Relaxed structures: P-3m1 CaI2(0001) on F-43m GaAs(111)B

3 cells of CaI2(0001) on 4 of GaAs(111)B, with [01-10] along [10-1]; the film is strained by +3.1% and +3.1% in the plane and −2.8% along its normal. The learned potential PET-MAD placed the film on the substrate, for up to three pairs of terminations. DFT then relaxed up to 6 Å on each side of the interface, with the rest of the substrate held and the rest of the film rigid, and the same atoms of each slab alone.

The interface (28 As, 9 Ca, 28 Ga and 18 I atoms), relaxed in r2SCAN+rVV10:
83
Lattice="7.9899 0 0 -3.9949 6.9194 0 0 0 56" pbc="T T F"
Ga 3.992 2.481 7.581
Ga -2.154 5.673 7.581
Ga 2.153 5.671 7.577
As -0.003 0.291 7.665
As -1.746 3.308 7.663
As 1.741 3.31 7.662
As 0 6.915 7.725
Ga 0.002 0.004 10.146
Ga -1.991 3.454 10.146
Ga 1.993 3.455 10.143
Ga 0.003 6.918 10.22
As 1.993 1.155 11.01
As 6.001 1.155 11.011
As 0.002 4.604 11.01
As 3.996 4.611 11
Ga 1.998 1.153 13.447
Ga 5.992 1.153 13.447
Ga 0 4.613 13.447
Ga 3.995 4.613 13.447
As 0 2.307 14.263
As 3.995 2.307 14.263
As -1.998 5.766 14.263
As 1.998 5.766 14.263
Ga 0 2.307 16.709
Ga 3.995 2.307 16.709
Ga -1.998 5.766 16.709
Ga 1.998 5.766 16.709
As 0 0 17.524
As 3.995 0 17.524
As -1.997 3.46 17.524
As 1.997 3.46 17.524
Ga 0 0 19.971
Ga 3.995 0 19.971
Ga -1.997 3.46 19.971
Ga 1.997 3.46 19.971
As 1.998 1.153 20.786
As 5.992 1.153 20.786
As 0 4.613 20.786
As 3.995 4.613 20.786
Ga 1.998 1.153 23.233
Ga 5.992 1.153 23.233
Ga 0 4.613 23.233
Ga 3.995 4.613 23.233
As -0.006 2.31 23.986
As 3.998 2.31 23.993
As -1.999 5.761 23.993
As 1.993 5.769 24.215
Ga -0.137 2.386 26.403
Ga 4.126 2.392 26.41
Ga -2.006 5.61 26.411
Ga 1.972 5.781 26.826
As 0.101 0.063 27.293
As 3.853 0.082 27.304
As 1.994 3.341 27.293
As -1.997 3.459 27.545
Ga 1.962 1.174 28.532
I 5.971 3.482 31.516
I 1.975 5.788 31.463
I 1.976 1.175 31.576
Ca 7.234 1.174 33.215
Ca 3.342 3.542 33.215
Ca -0.652 5.729 33.216
I 4.601 1.169 34.918
I 0.67 3.452 34.917
I -3.337 5.825 34.918
I 1.978 1.174 38.297
I 5.973 3.48 38.297
I 1.978 5.787 38.297
Ca 7.306 1.173 40.018
Ca 3.311 3.48 40.018
Ca -0.684 5.786 40.018
I 4.642 1.174 41.735
I 0.647 3.48 41.735
I 4.642 5.787 41.735
I 1.98 1.172 45.077
I 5.975 3.479 45.077
I 1.98 5.785 45.077
Ca 7.309 1.17 46.788
Ca 3.314 3.476 46.788
Ca -0.681 5.783 46.788
I 4.646 1.172 48.485
I 0.651 3.479 48.485
I 4.646 5.785 48.485

The strained slab of P-3m1 CaI2(0001) alone (9 Ca and 18 I atoms), relaxed in r2SCAN+rVV10:
27
Lattice="7.9899 0 0 -3.9949 6.9194 0 0 0 30.24" pbc="T T F"
I 1.977 1.174 6.667
I 5.973 3.481 6.659
I 1.977 5.789 6.66
Ca 7.307 1.174 8.363
Ca 3.309 3.48 8.363
Ca -0.686 5.788 8.362
I 4.643 1.175 10.078
I 0.645 3.484 10.078
I 4.643 5.788 10.08
I 1.976 1.172 13.393
I 5.971 3.478 13.393
I 1.976 5.785 13.393
Ca 7.304 1.171 15.114
Ca 3.309 3.478 15.114
Ca -0.686 5.784 15.114
I 4.641 1.172 16.831
I 0.646 3.479 16.831
I 4.641 5.785 16.831
I 1.978 1.171 20.173
I 5.973 3.477 20.173
I 1.978 5.784 20.173
Ca 7.307 1.168 21.884
Ca 3.312 3.474 21.884
Ca -0.683 5.781 21.884
I 4.645 1.17 23.581
I 0.65 3.477 23.581
I 4.645 5.783 23.581

The interface (28 As, 9 Ca, 28 Ga and 18 I atoms), relaxed in r2SCAN+rVV10:
83
Lattice="7.9899 0 0 -3.9949 6.9194 0 0 0 56" pbc="T T F"
As -2.003 5.761 6.666
Ga -2.003 3.704 8.224
Ga -3.782 6.794 8.232
Ga -0.223 6.79 8.234
As 5.984 1.148 8.752
Ga 1.994 3.463 9.107
As 1.994 1.129 9.372
As -0.03 4.619 9.372
As 4.017 4.624 9.375
Ga 5.992 1.155 11.47
Ga 1.997 1.166 11.793
Ga 0.011 4.606 11.793
Ga 3.985 4.607 11.797
As 0 2.307 12.528
As 3.995 2.307 12.528
As -1.998 5.766 12.528
As 1.998 5.766 12.528
Ga 0 2.307 14.974
Ga 3.995 2.307 14.974
Ga -1.998 5.766 14.974
Ga 1.998 5.766 14.974
As 0 0 15.79
As 3.995 0 15.79
As -1.997 3.46 15.79
As 1.997 3.46 15.79
Ga 0 0 18.236
Ga 3.995 0 18.236
Ga -1.997 3.46 18.236
Ga 1.997 3.46 18.236
As 1.998 1.153 19.052
As 5.992 1.153 19.052
As 0 4.613 19.052
As 3.995 4.613 19.052
Ga 1.998 1.153 21.498
Ga 5.992 1.153 21.498
Ga 0 4.613 21.498
Ga 3.995 4.613 21.498
As 0 2.307 22.313
As 3.995 2.307 22.313
As -1.998 5.766 22.313
As 1.998 5.766 22.313
Ga -0.006 2.289 24.759
Ga 3.989 2.311 24.786
Ga -2.015 5.778 24.761
Ga 2.011 5.783 24.759
As -0.002 0.002 25.546
As -1.969 3.481 25.595
As 1.955 3.486 25.586
As -0.003 6.886 25.595
Ga 0 0.003 27.971
Ga 3.99 0.527 27.985
Ga 2.443 3.204 27.97
Ga 5.535 3.202 27.984
As 1.921 1.129 29.056
As 6.064 1.113 29.058
As 3.979 4.695 29.052
I 0.047 4.589 32.298
I 4.04 2.285 32.389
I -3.946 6.895 32.385
Ca 1.381 2.292 34.064
Ca -2.608 4.583 34.065
Ca 1.371 6.892 34.062
I -1.276 2.285 35.768
I 2.705 4.594 35.768
I -1.282 6.888 35.768
I 4.05 2.276 39.101
I 0.055 4.583 39.101
I -3.94 6.889 39.101
Ca 1.388 2.276 40.822
Ca -2.607 4.582 40.822
Ca 1.388 6.889 40.822
I -1.276 2.276 42.539
I 2.719 4.583 42.539
I -1.276 6.89 42.539
I 4.052 2.275 45.881
I 0.057 4.582 45.881
I -3.938 6.888 45.881
Ca 1.391 2.272 47.592
Ca -2.604 4.579 47.592
Ca 1.391 6.885 47.592
I -1.272 2.275 49.289
I 2.723 4.581 49.289
I -1.272 6.888 49.289
